Relaxed surfaces of LuAs3Zr2 (P-3m1)

Miller indices refer to the conventional cell with roughly a = 3.9 Å, c = 9.6 Å. A slab's termination, or an adsorbate's site, needn't be the most stable one. Unless it was free, the lattice is the bulk crystal's, which may come from another functional.

A (01-12) slab (12 As, 4 Lu and 8 Zr atoms), relaxed in r2SCAN:
24
Lattice="3.9123 0 0 0 11.6958 0 0 0 23.643" pbc="T T F"
As 1.956 2.045 7.518
As 1.956 5.859 7.513
As 1.956 9.67 7.598
Lu 0 0 7.783
Zr 0 3.99 7.883
Zr 0 7.722 7.943
Lu 1.956 1.948 10.416
Zr 1.956 5.934 10.38
As 0 3.965 10.471
As 0 7.813 10.506
Zr 1.956 9.693 10.473
As 0 11.65 10.484
As 1.956 9.772 13.137
As 1.956 1.924 13.172
Lu 0 3.941 13.227
As 1.956 5.934 13.159
Zr 0 7.891 13.17
Zr 0 11.651 13.263
Zr 1.956 9.863 15.7
Zr 1.956 1.899 15.76
Lu 1.956 5.889 15.86
As 0 7.915 16.045
As 0 0.03 16.13
As 0 3.844 16.125

A (01-12) slab with H added as an adsorbate (24 As, 1 H, 8 Lu and 16 Zr atoms), relaxed in r2SCAN with the first 24 atoms held:
49
Lattice="7.8246 0 0 0 11.6958 0 0 0 23.643" pbc="T T F"
As 1.956 2.045 6.268
As 5.868 2.045 6.268
As 1.956 5.859 6.263
As 5.868 5.859 6.263
As 1.956 9.67 6.348
As 5.868 9.67 6.348
Lu 0 0 6.533
Lu 3.912 0 6.533
Zr 0 3.99 6.633
Zr 3.912 3.99 6.633
Zr 0 7.722 6.693
Zr 3.912 7.722 6.693
Zr 1.956 5.934 9.13
Zr 5.868 5.934 9.13
Lu 1.956 1.948 9.166
Lu 5.868 1.948 9.166
As 0 3.965 9.221
As 3.912 3.965 9.221
Zr 1.956 9.693 9.223
Zr 5.868 9.693 9.223
As 0 11.65 9.234
As 3.912 11.65 9.234
As 0 7.813 9.256
As 3.912 7.813 9.256
As 1.956 1.92 11.924
As 5.869 1.914 11.921
As 1.956 5.933 11.917
As 5.868 5.938 11.904
Zr 0.014 7.908 11.933
Zr 3.898 7.908 11.933
As 1.956 9.771 11.933
As 5.868 9.769 11.9
Lu 0.002 3.943 11.973
Lu 3.91 3.943 11.973
Zr 0.018 11.629 11.994
Zr 3.895 11.629 11.994
Zr 1.956 1.892 14.513
Zr 5.868 1.908 14.5
Zr 5.869 9.844 14.473
Lu 1.956 5.881 14.626
Lu 5.868 5.873 14.606
Zr 1.956 9.825 14.668
As 3.932 7.884 14.785
As 7.805 7.884 14.786
As 3.928 0.035 14.856
As 7.809 0.035 14.856
As 0.003 3.834 14.865
As 3.909 3.834 14.865
H 1.956 9.819 16.542

A (01-12) slab with H added as an adsorbate (24 As, 1 H, 8 Lu and 16 Zr atoms), relaxed in r2SCAN with the first 24 atoms held:
49
Lattice="7.8246 0 0 0 11.6958 0 0 0 23.643" pbc="T T F"
As 1.956 2.045 6.268
As 5.868 2.045 6.268
As 1.956 5.859 6.263
As 5.868 5.859 6.263
As 1.956 9.67 6.348
As 5.868 9.67 6.348
Lu 0 0 6.533
Lu 3.912 0 6.533
Zr 0 3.99 6.633
Zr 3.912 3.99 6.633
Zr 0 7.722 6.693
Zr 3.912 7.722 6.693
Zr 1.956 5.934 9.13
Zr 5.868 5.934 9.13
Lu 1.956 1.948 9.166
Lu 5.868 1.948 9.166
As 0 3.965 9.221
As 3.912 3.965 9.221
Zr 1.956 9.693 9.223
Zr 5.868 9.693 9.223
As 0 11.65 9.234
As 3.912 11.65 9.234
As 0 7.813 9.256
As 3.912 7.813 9.256
As 1.956 1.918 11.925
As 5.868 1.921 11.918
As 5.868 5.933 11.923
Zr 0.022 7.874 11.936
Zr 3.89 7.874 11.936
As 1.956 9.766 11.892
As 5.868 9.756 11.884
Lu 0.015 3.956 11.987
Lu 3.897 3.956 11.987
As 1.956 5.932 11.972
Zr 0.004 11.638 11.996
Zr 3.908 11.638 11.996
Zr 5.868 9.849 14.446
Zr 1.956 1.891 14.516
Zr 5.868 1.889 14.503
Zr 1.956 9.834 14.461
Lu 5.868 5.871 14.641
As 3.932 7.923 14.773
As 7.805 7.923 14.773
As 0.004 0.014 14.854
As 3.908 0.014 14.854
As 3.934 3.798 14.857
As 7.803 3.798 14.857
Lu 1.956 5.869 14.935
H 1.956 5.933 16.867
